Relaxed structures: SrGe2O5

In SrGe2O5, one Sr atom in 4 was replaced by Rb or Lu. All runs used one cell of 32 atoms, in which the atoms and the lattice relaxed.

SrGe2O5 (C2/c), relaxed in r2SCAN:
{"group": "C2/c", "cell": {"a": 6.701, "b": 8.995, "c": 6.922, "beta": 112.66}, "sites": [["Ge", "4a", 0, 0, 0], ["Ge", "4e", 0, 0.3082, 0.25], ["O", "4e", 0, 0.063, 0.75], ["O", "8f", 0.1008, 0.1963, 0.1], ["O", "8f", 0.1957, 0.4279, 0.4248], ["Sr", "4e", 0, 0.3352, 0.75]]}

SrGe2O5 (C2/c), relaxed in PBEsol:
{"group": "C2/c", "cell": {"a": 6.7, "b": 8.998, "c": 6.932, "beta": 112.79}, "sites": [["Ge", "4a", 0, 0, 0], ["Ge", "4e", 0, 0.3086, 0.25], ["O", "4e", 0, 0.0651, 0.75], ["O", "8f", 0.1024, 0.1972, 0.0994], ["O", "8f", 0.195, 0.4293, 0.4272], ["Sr", "4e", 0, 0.3355, 0.75]]}

SrGe2O5 (C2/c), relaxed in r2SCAN+D3(BJ)-ATM:
{"group": "C2/c", "cell": {"a": 6.678, "b": 8.983, "c": 6.904, "beta": 112.53}, "sites": [["Ge", "4a", 0, 0, 0], ["Ge", "4e", 0, 0.3083, 0.25], ["O", "4e", 0, 0.0633, 0.75], ["O", "8f", 0.1014, 0.1963, 0.1], ["O", "8f", 0.1953, 0.4278, 0.4261], ["Sr", "4e", 0, 0.3356, 0.75]]}

SrGe2O5 (C2/c), relaxed in HSE06:
{"group": "C2/c", "cell": {"a": 6.718, "b": 8.979, "c": 6.94, "beta": 113.02}, "sites": [["Ge", "4a", 0, 0, 0], ["Ge", "4e", 0, 0.3085, 0.25], ["O", "4e", 0, 0.062, 0.75], ["O", "8f", 0.0994, 0.1967, 0.1001], ["O", "8f", 0.1964, 0.4288, 0.4217], ["Sr", "4e", 0, 0.3339, 0.75]]}

Rb substituting for Sr in SrGe2O5 (C2/c), 1 in 4, spin-polarized, relaxed in r2SCAN:
32
Lattice="-6.7686 0 0.0584 0.611 -4.5147 6.4515 0.611 4.5147 6.4515" pbc="T T T"
Ge -0.009 -0.032 0.097
O -0.76 -0.573 1.631
O -1.828 1.786 2.574
O -3.247 -0.605 2.701
Ge -1.419 -0.002 3.238
O -6.389 0.812 3.727
O -1.111 -1.815 3.768
Ge -2.08 -2.759 4.861
Rb -5.464 -1.419 4.89
O -2.08 0.528 4.861
Ge -5.464 1.756 4.89
Sr -2.08 2.967 4.861
O -1.071 -3.913 5.766
O 0.223 2.758 5.817
O -3.049 -1.815 5.953
O -4.539 0.812 6.052
Ge -2.741 -0.002 6.483
O -0.913 -0.605 7.02
O -4.358 3.875 7.023
O -2.332 1.786 7.147
O -5.791 -2.809 7.225
Sr -0.014 1.5 8.014
Ge -0.094 -1.751 8.077
O -3.4 -0.573 8.09
Ge -3.455 2.763 8.096
Sr -3.535 -3.014 8.158
O -4.527 1.705 9.006
O 0.809 -0.639 9.149
Ge -4.151 -0.032 9.624
O -3.772 -1.757 10.355
O -2.478 0.602 10.407
O -4.853 0.465 11.341

Rb substituting for Sr in SrGe2O5 (C2/c), 1 in 4, spin-polarized, relaxed in PBEsol:
32
Lattice="-6.7783 0 0.055 0.615 -4.5193 6.4315 0.615 4.5193 6.4315" pbc="T T T"
Ge -0.005 -0.012 0.018
O -0.72 -0.584 1.607
O -1.846 1.784 2.571
O -3.23 -0.594 2.681
Ge -1.412 -0.005 3.211
O -6.401 0.8 3.704
O -1.086 -1.81 3.764
Ge -2.081 -2.769 4.844
O -2.081 0.547 4.844
Sr -2.081 2.986 4.844
Rb -5.47 -1.425 4.872
Ge -5.47 1.758 4.872
O -1.157 -3.924 5.846
O 0.204 2.736 5.803
O -3.075 -1.81 5.925
O -4.539 0.8 6.039
Ge -2.75 -0.005 6.477
O -0.931 -0.594 7.007
O -4.347 3.878 6.993
O -2.315 1.784 7.118
O -5.783 -2.8 7.187
Sr -0.014 1.497 8.015
Sr -3.532 -3.022 8.105
Ge -0.09 -1.762 8.054
O -3.441 -0.584 8.081
Ge -3.457 2.757 8.066
O -4.542 1.72 8.988
O 0.801 -0.641 9.127
Ge -4.156 -0.012 9.67
O -3.75 -1.783 10.317
O -2.389 0.595 10.274
O -4.855 0.493 11.303

Rb substituting for Sr in SrGe2O5 (C2/c), 1 in 4, spin-polarized, relaxed in r2SCAN+D3(BJ)-ATM:
32
Lattice="-6.7468 0 0.0516 0.6154 -4.5082 6.4416 0.6154 4.5082 6.4416" pbc="T T T"
Ge -0.008 -0.032 0.096
O -0.756 -0.576 1.628
O -1.823 1.783 2.569
O -3.239 -0.605 2.702
Ge -1.41 -0.002 3.232
O -6.36 0.811 3.707
O -1.098 -1.813 3.761
Ge -2.068 -2.755 4.851
Rb -5.442 -1.415 4.876
O -2.068 0.531 4.851
Ge -5.442 1.752 4.876
Sr -2.068 2.967 4.851
O -1.068 -3.906 5.765
O 0.225 2.754 5.808
O -3.039 -1.813 5.94
O -4.524 0.811 6.046
Ge -2.727 -0.002 6.469
O -0.898 -0.605 6.999
O -4.33 3.869 6.999
O -2.314 1.783 7.132
O -5.76 -2.805 7.207
Sr -0.006 1.495 8.001
Sr -3.515 -3.013 8.142
Ge -0.086 -1.748 8.063
O -3.381 -0.576 8.074
Ge -3.436 2.76 8.08
O -4.508 1.703 8.988
O 0.809 -0.639 9.144
Ge -4.129 -0.032 9.605
O -3.746 -1.755 10.335
O -2.454 0.602 10.378
O -4.826 0.468 11.318

Rb substituting for Sr in SrGe2O5 (C2/c), 1 in 4, spin-polarized, relaxed in HSE06:
32
Lattice="-6.7986 0 0.1036 0.5706 -4.5029 6.4548 0.5706 4.5029 6.4548" pbc="T T T"
Ge -0.041 -0.032 0.122
O -0.773 -0.569 1.658
O -3.266 -0.591 2.7
Ge -1.449 -0.001 3.261
O -1.155 -1.815 3.793
O -6.468 0.807 3.808
Ge -2.121 -2.766 4.88
Rb -5.521 -1.42 4.932
O -2.121 0.52 4.88
Ge -5.521 1.764 4.932
Sr -2.121 2.944 4.88
O -1.117 -3.919 5.779
O 0.195 2.749 5.831
O -3.088 -1.815 5.967
O -4.573 0.807 6.056
Ge -2.794 -0.001 6.499
O -0.977 -0.591 7.06
O -4.452 3.876 7.08
O -2.401 1.789 7.171
O -5.882 -2.802 7.281
Sr -0.078 1.507 8.044
Ge -0.146 -1.742 8.096
O -3.469 -0.569 8.101
Ge -3.526 2.761 8.119
Sr -3.594 -2.996 8.171
O -1.271 -2.714 9.044
O -4.589 1.701 9.037
O 0.78 -0.627 9.135
Ge -4.202 -0.032 9.638
O -3.868 -1.754 10.384
O -2.555 0.583 10.436
O -4.95 0.447 11.387

Lu substituting for Sr in SrGe2O5 (C2/c), 1 in 4, relaxed in r2SCAN:
32
Lattice="-6.6664 0 0.0038 0.6521 -4.4992 6.4253 0.6521 4.4992 6.4253" pbc="T T T"
Ge -6.654 -0.001 0.017
O -0.635 -0.554 1.628
O -1.649 1.79 2.591
O -3.115 -0.634 2.751
Ge -1.304 0 3.24
O -6.118 0.419 3.777
O -4.3 2.689 3.86
O -0.824 -1.789 3.992
Ge -2.011 -2.813 4.82
Lu -5.344 -1.581 4.822
O -2.011 0.581 4.82
Ge -5.344 1.642 4.822
Sr -2.011 3.018 4.82
O -3.198 -1.789 5.649
O 0.278 2.689 5.781
O -4.57 0.419 5.868
O -1.232 -3.861 6.012
Ge -2.718 0 6.401
O -0.906 -0.634 6.89
O -4.175 3.926 6.903
O -5.605 -2.592 6.954
O -2.373 1.79 7.05
Sr -3.266 -2.983 7.99
Ge -0.002 -1.658 8.013
O -3.386 -0.554 8.013
Sr -0.104 1.516 8.076
Ge -3.367 2.842 8.053
O -4.43 1.907 9.116
O 0.805 -0.574 9.163
Ge -4.034 -0.001 9.628
O -2.138 0.638 10.054
O -4.692 0.652 11.248

Lu substituting for Sr in SrGe2O5 (C2/c), 1 in 4, relaxed in PBEsol:
32
Lattice="-6.6638 0 0.01 0.6459 -4.501 6.4268 0.6459 4.501 6.4268" pbc="T T T"
Ge -6.655 0.002 0.022
O -0.645 -0.575 1.627
O -1.663 1.799 2.596
O -3.136 -0.619 2.776
Ge -1.309 0 3.242
O -6.11 0.403 3.774
O -4.289 2.684 3.86
O -0.819 -1.795 3.988
Ge -2.015 -2.817 4.824
Lu -5.346 -1.576 4.829
O -2.015 0.603 4.824
Ge -5.346 1.64 4.829
Sr -2.015 3.021 4.824
O -3.21 -1.795 5.66
O 0.26 2.684 5.787
O -4.583 0.403 5.884
O -1.244 -3.874 6.028
Ge -2.72 0 6.406
O -0.893 -0.619 6.872
O -4.172 3.939 6.899
O -5.598 -2.592 6.956
O -2.366 1.799 7.052
Sr -3.272 -2.987 7.996
Ge -0.008 -1.655 8.014
O -3.384 -0.575 8.021
Sr -0.111 1.514 8.079
Ge -3.375 2.846 8.061
O -4.449 1.909 9.128
O 0.789 -0.562 9.176
Ge -4.038 0.002 9.635
O -2.139 0.627 10.046
O -4.701 0.669 11.256

Lu substituting for Sr in SrGe2O5 (C2/c), 1 in 4, relaxed in r2SCAN+D3(BJ)-ATM:
32
Lattice="-6.6431 0 -0.0028 0.6562 -4.4931 6.4143 0.6562 4.4931 6.4143" pbc="T T T"
Ge -6.632 0 0.009
O -0.633 -0.558 1.624
O -1.646 1.787 2.584
O -3.11 -0.634 2.752
Ge -1.297 0 3.232
O -6.086 0.42 3.755
O -4.276 2.687 3.849
O -0.814 -1.786 3.983
Ge -1.999 -2.81 4.81
Lu -5.321 -1.574 4.808
O -1.999 0.584 4.81
Ge -5.321 1.64 4.808
Sr -1.999 3.017 4.81
O -3.184 -1.786 5.636
O 0.278 2.687 5.771
O -4.555 0.42 5.862
O -1.226 -3.855 6.008
Ge -2.701 0 6.387
O -5.574 -2.59 6.937
O -0.888 -0.634 6.867
O -4.148 3.918 6.877
O -2.352 1.787 7.035
Sr -3.249 -2.983 7.973
Ge 0.006 -1.655 8
O -3.365 -0.558 7.995
Ge -3.348 2.838 8.034
Sr -0.092 1.51 8.06
O -4.411 1.903 9.093
O 0.806 -0.575 9.157
Ge -4.009 0 9.607
O -2.116 0.638 10.026
O -4.664 0.655 11.222

Lu substituting for Sr in SrGe2O5 (C2/c), 1 in 4, relaxed in HSE06:
32
Lattice="-6.6956 0 0.0265 0.6331 -4.4942 6.4268 0.6331 4.4942 6.4268" pbc="T T T"
Ge -6.684 -0.002 0.044
O -0.639 -0.546 1.64
O -1.653 1.789 2.6
O -3.112 -0.625 2.734
Ge -1.32 -0.001 3.249
O -6.182 0.414 3.828
O -4.343 2.674 3.874
O -0.853 -1.789 3.998
Ge -2.036 -2.812 4.83
Lu -5.384 -1.596 4.843
O -2.036 0.572 4.83
Ge -5.384 1.636 4.843
Sr -2.036 3.002 4.83
O -3.219 -1.789 5.662
O 0.271 2.674 5.786
O -4.585 0.414 5.858
O -1.245 -3.866 6.001
Ge -2.752 -0.001 6.411
O -0.96 -0.625 6.926
O -4.228 3.935 6.95
O -5.666 -2.578 6.98
O -2.419 1.789 7.06
Sr -3.302 -2.966 8.003
Ge -0.033 -1.653 8.018
O -3.433 -0.546 8.021
Sr -0.137 1.528 8.084
Ge -3.406 2.841 8.069
O 0.789 -0.559 9.137
O -4.469 1.917 9.134
Ge -4.083 -0.002 9.643
O -2.194 0.628 10.086
O -4.751 0.637 11.27
